Relaxed point defects in KCuHfS3 (P21/m)

Each is one defect in a periodic cell, named by the atoms that it adds and removes. Nearby atoms may have rearranged, and its site needn't be the most stable one. Unless it was free, the lattice is the bulk crystal's, which may come from another functional.

One Cu vacancy (Cu17Hf18K18S54, charge -1), loosely relaxed in r2SCAN:
107
Lattice="8.4311 -11.2183 0.0445 -11.696 0 8.3876 -5.1662 -11.2183 -8.4766" pbc="T T T"
S 1.788 -19.634 -7.29
S -1.706 -15.891 -7.223
Hf 0.081 -17.778 -7.061
K -4.147 -14.013 -6.293
K -4.163 -10.285 -6.245
Cu 1.265 -15.898 -5.07
Cu -7.15 -12.094 -5.081
Cu 1.274 -19.69 -5.032
S -8.523 -10.285 -4.674
S -0.063 -17.768 -4.607
S -0.069 -14.023 -4.61
S -0.061 -10.277 -4.609
S -5.098 -19.636 -3.875
S -5.102 -15.911 -3.877
S -5.127 -12.169 -3.882
S -5.13 -8.404 -3.883
S 3.331 -15.878 -3.835
Cu -6.439 -17.768 -3.408
Cu 2.008 -17.76 -3.367
Cu -6.43 -14.029 -3.414
Cu 1.995 -14.021 -3.371
Cu 2.008 -10.281 -3.375
K -9.442 -15.888 -2.211
K -1.016 -15.899 -2.165
K -1.028 -12.156 -2.171
K -9.402 -12.128 -2.211
K -9.404 -8.444 -2.215
K -1.032 -8.41 -2.168
K -1.02 -4.672 -2.16
Hf -13.669 -12.152 -1.454
Hf -5.266 -12.128 -1.467
Hf -5.269 -8.442 -1.467
Hf -5.238 -19.63 -1.408
Hf -5.234 -15.877 -1.412
Hf 3.195 -15.906 -1.367
Hf 3.197 -12.156 -1.371
Hf 3.2 -8.415 -1.373
S -3.456 -17.768 -1.268
S -11.885 -14.019 -1.313
S -3.456 -14.027 -1.262
S -11.887 -10.286 -1.312
S -3.463 -10.285 -1.278
S -3.461 -6.543 -1.266
S -6.956 -21.504 -1.175
S -6.951 -17.764 -1.175
S -6.957 -14.033 -1.18
S 4.973 -14.022 -1.222
S -6.932 -10.287 -1.176
S 4.965 -10.28 -1.219
S -6.959 -6.535 -1.181
S 1.474 -14.022 -1.141
S 1.477 -10.277 -1.146
S 1.474 -6.539 -1.148
S -9.901 -15.895 1.087
S -1.468 -15.893 1.127
S -9.907 -12.156 1.083
S -1.468 -12.151 1.128
S -9.9 -8.416 1.082
S -1.468 -8.416 1.127
S -1.469 -4.673 1.132
S -1.475 -0.927 1.139
S -4.965 -15.899 1.215
S -13.399 -12.152 1.171
S -4.959 -12.157 1.205
S 3.456 -12.163 1.245
S -13.4 -8.415 1.172
S -4.961 -8.411 1.203
S 3.454 -8.401 1.244
S -4.965 -4.671 1.212
Hf -11.621 -14.032 1.312
Hf -3.191 -14.014 1.348
Hf -11.619 -10.283 1.311
Hf -11.616 -6.542 1.309
Hf -3.193 -6.544 1.348
Hf -3.204 -10.279 1.351
Hf 5.234 -10.284 1.45
Hf -3.179 -2.791 1.367
K -7.411 -17.771 2.139
K -7.401 -14.019 2.104
K -7.396 -10.287 2.074
K -7.402 -6.547 2.099
K 1.017 -6.541 2.149
K 1.024 -14.023 2.152
K 1.044 -10.284 2.171
Cu -10.432 -12.15 3.311
Cu -10.419 -8.406 3.311
Cu -10.427 -4.671 3.31
Cu -2.002 -12.149 3.357
Cu -1.99 -8.409 3.358
Cu -2.002 -4.675 3.36
S -3.331 -14.022 3.822
S -3.326 -10.278 3.825
S -11.759 -6.541 3.777
S -3.332 -6.546 3.823
S -3.325 -2.796 3.822
S -8.366 -12.152 4.545
S -8.358 -8.409 4.545
S 0.063 -12.158 4.6
S -8.36 -4.669 4.551
Cu -9.691 -6.536 5.01
Cu -9.705 -2.809 5.02
Cu -1.266 -10.286 5.07
K -4.286 -12.148 6.273
K -4.284 -8.415 6.277
Hf -8.5 -4.676 7.021
S -6.719 -6.539 7.167
S -10.22 -2.804 7.252
